Relaxed surfaces of CuAl6Pd3Fe2 (P-3m1)

Miller indices refer to the conventional cell with roughly a = 4.2 Å, c = 10.3 Å. A slab's termination, or an adsorbate's site, needn't be the most stable one. Unless it was free, the lattice is the bulk crystal's, which may come from another functional.

A (0001) slab (12 Al, 2 Cu, 4 Fe and 6 Pd atoms, net moment 0.2 μB), relaxed in r2SCAN:
24
Lattice="4.23 0 0 0 7.3129 0 0 0 24.6668" pbc="T T F"
Cu 0 0.01 7.474
Al 0 2.468 8.114
Al 2.115 6.069 8.059
Pd 2.115 1.224 8.798
Pd 0 4.91 8.84
Al 2.115 3.679 9.711
Al 0 0.016 9.856
Fe 0 2.462 10.601
Fe 2.115 6.09 10.64
Al 2.115 1.236 11.419
Al 0 4.872 11.447
Pd 0 0.003 12.333
Pd 2.115 3.659 12.333
Al 0 2.447 13.219
Al 2.115 6.083 13.248
Fe 2.115 1.229 14.027
Fe 0 4.857 14.066
Al 0 7.302 14.811
Al 2.115 3.64 14.956
Pd 0 2.409 15.827
Pd 2.115 6.095 15.869
Al 2.115 1.249 16.608
Al 0 4.851 16.553
Cu 0 7.309 17.192

A (0001) slab (12 Al, 2 Cu, 4 Fe and 6 Pd atoms), relaxed in r2SCAN with the first 10 atoms held:
24
Lattice="4.23 0 0 0 7.3129 0 0 0 23.7598" pbc="T T F"
Al 0 0.014 9.785
Al 2.115 3.67 9.785
Fe 0 2.453 10.588
Fe 2.115 6.109 10.588
Al 2.115 1.223 11.472
Al 0 4.88 11.472
Pd 0 0.003 12.333
Pd 2.115 3.659 12.333
Al 0 2.439 13.195
Al 2.115 6.095 13.195
Cu 0 0.013 7.407
Cu 2.115 3.67 7.407
Al 0 2.449 8.035
Al 2.115 6.106 8.035
Pd 2.115 1.235 8.705
Pd 0 4.891 8.705
Fe 2.115 1.218 14.02
Fe 0 4.875 14.02
Al 2.115 3.644 14.945
Al 0 7.301 14.945
Pd 0 2.419 15.741
Pd 2.115 6.076 15.741
Al 2.115 1.207 16.493
Al 0 4.864 16.493

A (11-20) slab (60 Al, 10 Cu, 20 Fe and 30 Pd atoms), relaxed in r2SCAN:
120
Lattice="7.3129 0 0 0.0115 20.7737 0 0 0 22.7399" pbc="T T F"
Al 6.109 0.906 7.013
Al 1.209 9.481 7.013
Al 6.115 11.293 7.013
Al 1.215 19.868 7.013
Cu 3.656 0 7.146
Al 3.711 2.616 7.129
Al 3.607 7.771 7.129
Cu 3.662 10.387 7.146
Al 3.717 13.002 7.129
Al 3.613 18.158 7.129
Pd 1.287 1.663 7.154
Fe 6.154 3.467 7.196
Al 1.262 4.303 7.154
Pd 3.659 5.193 7.177
Al 6.057 6.084 7.154
Fe 1.164 6.92 7.196
Pd 6.031 8.724 7.154
Pd 1.293 12.05 7.154
Fe 6.16 13.854 7.196
Al 1.267 14.69 7.154
Pd 3.665 15.58 7.177
Al 6.063 16.471 7.154
Fe 1.17 17.306 7.196
Pd 6.037 19.111 7.154
Al 2.475 0.896 9.209
Al 0.085 2.61 9.226
Al 7.233 7.777 9.226
Al 4.843 9.491 9.209
Al 2.481 11.283 9.209
Al 0.091 12.997 9.226
Al 7.239 18.164 9.226
Al 4.849 19.878 9.209
Cu 0 0 9.272
Pd 4.949 1.715 9.285
Fe 2.481 3.433 9.287
Al 4.862 4.361 9.255
Pd 0.003 5.193 9.303
Al 2.456 6.026 9.255
Fe 4.838 6.954 9.287
Pd 2.37 8.672 9.285
Cu 0.006 10.387 9.272
Pd 4.955 12.102 9.285
Fe 2.487 13.82 9.287
Al 4.868 14.748 9.255
Pd 0.009 15.58 9.303
Al 2.462 16.413 9.255
Fe 4.843 17.341 9.287
Pd 2.376 19.059 9.285
Cu 3.656 0 11.37
Al 6.132 0.909 11.37
Pd 1.28 1.679 11.37
Al 3.706 2.631 11.37
Fe 6.135 3.456 11.37
Al 1.25 4.303 11.37
Pd 3.659 5.193 11.37
Al 6.068 6.084 11.37
Fe 1.184 6.931 11.37
Al 3.613 7.756 11.37
Pd 6.038 8.708 11.37
Al 1.186 9.478 11.37
Cu 3.662 10.387 11.37
Al 6.138 11.295 11.37
Pd 1.286 12.065 11.37
Al 3.711 13.018 11.37
Fe 6.14 13.843 11.37
Al 1.256 14.69 11.37
Pd 3.665 15.58 11.37
Al 6.074 16.47 11.37
Fe 1.19 17.318 11.37
Al 3.619 18.142 11.37
Pd 6.044 19.095 11.37
Al 1.192 19.865 11.37
Pd 0.003 5.193 13.437
Pd 0.009 15.58 13.437
Cu 0 0 13.468
Al 2.475 0.896 13.531
Pd 4.949 1.715 13.455
Al 0.085 2.61 13.514
Fe 2.481 3.433 13.453
Al 4.862 4.361 13.485
Al 2.456 6.026 13.485
Fe 4.838 6.954 13.453
Al 7.233 7.777 13.514
Pd 2.37 8.672 13.455
Al 4.843 9.491 13.531
Cu 0.006 10.387 13.468
Al 2.481 11.283 13.531
Pd 4.955 12.102 13.455
Al 0.091 12.997 13.514
Fe 2.487 13.82 13.453
Al 4.868 14.748 13.485
Al 2.462 16.413 13.485
Fe 4.843 17.341 13.453
Al 7.239 18.164 13.514
Pd 2.376 19.059 13.455
Al 4.849 19.878 13.531
Fe 6.154 3.467 15.544
Fe 1.164 6.92 15.544
Fe 6.16 13.854 15.544
Fe 1.17 17.306 15.544
Cu 3.656 0 15.594
Pd 1.287 1.663 15.585
Al 3.711 2.616 15.61
Al 1.262 4.303 15.586
Pd 3.659 5.193 15.563
Al 6.057 6.084 15.586
Al 3.607 7.771 15.61
Pd 6.031 8.724 15.585
Cu 3.662 10.387 15.594
Pd 1.293 12.05 15.585
Al 3.717 13.002 15.61
Al 1.267 14.69 15.586
Pd 3.665 15.58 15.563
Al 6.063 16.471 15.586
Al 3.613 18.158 15.61
Pd 6.037 19.111 15.585
Al 6.109 0.906 15.727
Al 1.209 9.481 15.727
Al 6.115 11.293 15.727
Al 1.215 19.868 15.727

A (01-14) slab (60 Al, 10 Cu, 20 Fe and 30 Pd atoms), relaxed in r2SCAN:
120
Lattice="8.4481 0 0 -4.2427 17.9578 0 0 0 22.8227" pbc="T T F"
Al 2.074 1.446 7.107
Al 6.298 1.446 7.107
Al 2.071 4.472 7.127
Al 6.295 4.472 7.127
Al -2.177 10.486 7.125
Al 2.047 10.486 7.125
Fe -0.091 12.02 7.135
Fe 4.133 12.02 7.135
Al -2.192 13.503 7.105
Al 2.032 13.503 7.105
Pd -0.039 2.883 7.228
Pd 4.185 2.883 7.228
Fe -0.044 5.947 7.221
Fe 4.18 5.947 7.221
Al 2.059 7.45 7.185
Al 6.283 7.45 7.185
Pd -0.061 9.023 7.19
Pd 4.163 9.023 7.19
Pd -0.067 15.011 7.189
Pd 4.157 15.011 7.189
Al -2.171 16.457 7.168
Al 2.053 16.457 7.168
Cu -0.059 17.941 7.203
Cu 4.165 17.941 7.203
Al -0.027 4.455 9.23
Al 4.198 4.455 9.23
Al -0.023 7.528 9.236
Al 4.202 7.528 9.236
Al -0.023 1.438 9.315
Al 4.201 1.438 9.315
Cu 2.085 2.942 9.325
Cu 6.309 2.942 9.325
Fe 2.091 8.98 9.313
Fe 6.315 8.98 9.313
Al -0.021 10.454 9.303
Al 4.203 10.454 9.303
Pd -2.132 11.986 9.262
Pd 2.092 11.986 9.262
Al -0.022 13.502 9.276
Al 4.202 13.502 9.276
Fe -2.148 14.972 9.302
Fe 2.076 14.972 9.302
Al -0.04 16.422 9.299
Al 4.184 16.422 9.299
Pd -2.154 17.941 9.343
Pd 2.07 17.941 9.343
Pd 2.084 5.952 9.4
Pd 6.308 5.952 9.4
Al -2.125 10.515 11.35
Al 2.099 10.515 11.35
Pd -0.011 2.971 11.38
Pd 4.213 2.971 11.38
Al 2.101 4.421 11.446
Al 6.325 4.421 11.446
Cu -0.012 5.974 11.411
Cu 4.212 5.974 11.411
Al 2.1 7.527 11.377
Al 6.324 7.527 11.377
Pd -0.012 8.977 11.443
Pd 4.212 8.977 11.443
Fe -0.015 11.983 11.402
Fe 4.209 11.983 11.402
Al -2.132 13.472 11.384
Al 2.092 13.472 11.384
Pd -0.021 14.953 11.411
Pd 4.203 14.953 11.411
Al -2.135 16.433 11.439
Al 2.09 16.433 11.439
Fe -0.027 17.922 11.421
Fe 4.197 17.922 11.421
Al 2.102 1.433 11.473
Al 6.326 1.433 11.473
Pd 2.116 5.995 13.423
Pd 6.34 5.995 13.423
Al -0.002 1.493 13.52
Al 4.222 1.493 13.52
Fe 2.109 2.968 13.51
Fe 6.333 2.968 13.51
Cu -2.109 9.005 13.498
Cu 2.115 9.005 13.498
Al -0.001 10.509 13.508
Al 4.223 10.509 13.508
Pd -2.112 11.964 13.48
Pd 2.112 11.964 13.48
Al -0.002 13.484 13.523
Al 4.222 13.484 13.523
Fe -2.118 14.933 13.52
Fe 2.106 14.933 13.52
Al -0.021 16.403 13.547
Al 4.203 16.403 13.547
Al -0.001 4.42 13.586
Al 4.223 4.42 13.586
Al 0.003 7.492 13.593
Al 4.227 7.492 13.593
Pd -2.134 17.92 13.561
Pd 2.09 17.92 13.561
Pd 0.038 2.925 15.633
Pd 4.262 2.925 15.633
Al 2.141 4.498 15.638
Al 6.365 4.498 15.638
Fe 0.02 6.001 15.602
Fe 4.245 6.001 15.602
Pd 0.015 9.065 15.594
Pd 4.239 9.065 15.594
Cu 0.016 11.965 15.62
Cu 4.241 11.965 15.62
Pd 0.025 14.895 15.634
Pd 4.249 14.895 15.634
Al 2.154 1.462 15.698
Al 6.378 1.462 15.698
Al 2.129 7.476 15.696
Al 6.353 7.476 15.696
Al -2.097 10.501 15.716
Al 2.127 10.501 15.716
Al -2.095 13.448 15.655
Al 2.129 13.448 15.655
Al -2.074 16.403 15.718
Al 2.15 16.403 15.718
Fe -4.175 17.885 15.688
Fe 0.049 17.885 15.688

A (01-13) slab (36 Al, 6 Cu, 12 Fe and 18 Pd atoms, net moment 1.4 μB), relaxed in r2SCAN with the first 31 atoms held:
72
Lattice="4.23 0 0 -2.115 15.1025 0 0 0 29.1142" pbc="T T F"
Cu 0 10.618 11.33
Al 2.115 12.121 11.504
Pd 0 13.551 11.759
Al 2.115 15.081 11.915
Fe 2.115 1.415 12.169
Al 0 2.915 12.374
Pd 2.115 4.393 12.587
Al 0 5.872 12.801
Fe 2.115 7.372 13.005
Al 0 8.809 13.259
Pd 2.115 10.339 13.415
Al 0 11.769 13.67
Cu 2.115 13.272 13.845
Al 0 14.775 14.019
Pd 0 1.103 14.274
Al 2.115 2.633 14.43
Fe 0 4.069 14.684
Al 2.115 5.569 14.888
Pd 0 7.048 15.102
Al 2.115 8.527 15.316
Fe 0 10.026 15.52
Al 2.115 11.463 15.774
Pd 0 12.993 15.93
Al 2.115 14.423 16.185
Cu 2.115 0.824 16.359
Al 0 2.327 16.534
Pd 2.115 3.757 16.789
Al 0 5.287 16.945
Fe 2.115 6.724 17.199
Al 0 8.223 17.403
Pd 2.115 9.702 17.617
Fe 0 11.373 7.271
Al 2.115 12.846 7.379
Pd 0 14.284 7.621
Al 0 0.612 7.761
Fe 2.115 2.125 8.018
Al 0 3.593 8.188
Pd 2.115 5.069 8.443
Al 0 6.469 8.606
Cu 2.115 7.896 8.855
Al 0 9.353 8.954
Pd 2.115 10.815 9.085
Al 0 12.459 9.443
Fe 2.115 13.884 9.7
Al 2.115 0.253 9.883
Pd 0 1.77 10.102
Al 2.115 3.269 10.273
Fe 0 4.725 10.529
Al 2.115 6.157 10.731
Pd 0 7.677 10.952
Al 2.115 9.139 11.114
Al 0 11.201 17.87
Fe 2.115 12.67 18.053
Al 0 14.112 18.296
Pd 0 0.561 18.42
Al 2.115 2.006 18.739
Cu 0 3.498 18.847
Al 2.115 4.977 19.062
Pd 0 6.426 19.255
Al 2.115 7.929 19.454
Fe 0 9.371 19.637
Al 2.115 10.882 19.977
Pd 0 12.374 20.189
Al 2.115 13.843 20.38
Fe 2.115 0.277 20.564
Al 0 1.738 20.858
Pd 2.115 3.273 20.945
Al 0 4.669 21.269
Cu 2.115 6.117 21.344
Al 0 7.575 21.606
Pd 2.115 8.969 21.702
Al 0 10.421 21.829
